Relaxed surfaces of Hf3Zn2 (I4/mmm)

Miller indices refer to the conventional cell with roughly a = 3.3 Å, c = 17.8 Å. A slab's termination, or an adsorbate's site, needn't be the most stable one. Unless it was free, the lattice is the bulk crystal's, which may come from another functional.

A (001) slab (6 Hf and 4 Zn atoms), relaxed in r2SCAN with the first 4 atoms held:
10
Lattice="3.236 0 0 0 3.236 0 0 0 31.1604" pbc="T T F"
Hf 1.618 1.618 12.667
Hf 0 0 14.693
Zn 1.618 1.618 16.467
Hf 0 0 18.164
Zn 0 0 7.478
Hf 1.618 1.618 9.111
Zn 0 0 10.856
Zn 1.618 1.618 19.852
Hf 0 0 21.603
Hf 1.618 1.618 23.549

A (105) slab (18 Hf and 12 Zn atoms), relaxed in r2SCAN:
30
Lattice="3.236 0 0 -1.618 12.0772 0 0 0 27.1696" pbc="T T F"
Zn 1.618 0.153 7.523
Zn 0 7.615 7.536
Hf 0 2.628 7.6
Hf 1.618 9.926 7.577
Hf 1.618 5.237 7.718
Hf 0 0.499 9.935
Hf 1.618 7.777 9.925
Zn 0 10.144 9.899
Zn 0 5.438 10.04
Hf 1.618 3.072 10.122
Zn 0 7.947 12.257
Hf 1.618 10.342 12.299
Hf 1.618 5.604 12.354
Hf 1.618 0.858 12.493
Zn 0 3.265 12.494
Zn 0 5.715 14.675
Hf 1.618 8.123 14.677
Hf 1.618 3.376 14.816
Zn 0 1.033 14.912
Hf 0 10.716 14.87
Hf 1.618 5.909 17.048
Zn 0 3.543 17.13
Hf 1.618 1.203 17.244
Hf 0 8.482 17.235
Zn 1.618 10.913 17.27
Hf 1.618 3.744 19.452
Zn 0 1.366 19.634
Hf 0 6.353 19.569
Zn 1.618 8.828 19.646
Hf 0 11.131 19.593

A (110) slab (18 Hf and 12 Zn atoms), relaxed in r2SCAN:
30
Lattice="4.5765 0 0 -2.2882 8.9671 0 0 0 26.4411" pbc="T T F"
Zn 2.288 1.665 7.404
Zn 0 7.302 7.404
Hf 0 0 7.573
Hf 0 3.353 7.63
Hf 2.288 5.614 7.63
Hf 2.288 3.473 9.741
Hf 0 5.494 9.741
Hf 2.288 0 9.777
Zn 0 1.695 9.864
Zn 2.288 7.272 9.864
Zn 2.288 1.719 12.049
Zn 0 7.248 12.049
Hf 0 0 12.091
Hf 0 3.48 12.076
Hf 2.288 5.487 12.076
Hf 2.288 0 14.35
Zn 0 1.719 14.392
Hf 2.288 3.48 14.366
Hf 0 5.487 14.366
Zn 2.288 7.248 14.392
Zn 2.288 1.695 16.577
Zn 0 7.272 16.577
Hf 0 0 16.665
Hf 0 3.473 16.7
Hf 2.288 5.494 16.7
Hf 2.288 3.353 18.811
Hf 0 5.614 18.811
Hf 2.288 0 18.868
Zn 0 1.665 19.037
Zn 2.288 7.302 19.037

A (103) slab (18 Hf and 12 Zn atoms), relaxed in r2SCAN with the first 14 atoms held:
30
Lattice="3.236 0 0 -1.618 10.1966 0 0 0 31.4965" pbc="T T F"
Hf 1.618 4.035 11.998
Zn 0 1.772 12.613
Hf 0 9.639 13.192
Hf 1.618 7.086 13.65
Zn 0 4.756 14.228
Hf 1.618 2.494 14.844
Zn 0 0.232 15.459
Hf 0 8.098 16.038
Hf 1.618 5.546 16.496
Zn 0 3.216 17.074
Hf 1.618 0.954 17.69
Zn 1.618 8.888 18.305
Hf 0 6.558 18.883
Hf 1.618 4.005 19.342
Hf 1.618 2.548 7.655
Hf 0 0.036 8.046
Zn 0 7.766 8.499
Hf 1.618 5.519 9.041
Zn 0 3.314 9.814
Hf 1.618 1 10.407
Hf 1.618 8.638 10.784
Zn 0 6.277 11.296
Zn 0 1.709 19.947
Hf 0 9.639 20.537
Zn 1.618 7.33 21.096
Hf 0 4.966 21.74
Hf 1.618 2.448 22.225
Zn 0 0.116 22.836
Hf 0 8.039 23.279
Zn 1.618 5.717 23.911
